Relaxed crystal structures

Ba3GaO5 (Pnma), relaxed in r2SCAN:
{"group": "Pnma", "cell": {"a": 7.874, "b": 10.082, "c": 8.02}, "sites": [["Ba", "4c", 0.5314, 0.25, 0.0705], ["Ba", "8d", 0.2914, 0.0318, 0.7183], ["Ga", "4c", 1.0315, 0.25, 0.0018], ["O", "4b", 0, 0, 0.5], ["O", "4c", 0.2216, 0.25, 1.1303], ["O", "4c", 1.053, 0.25, 0.7723], ["O", "8d", 0.9058, 0.1052, 0.0789]]}
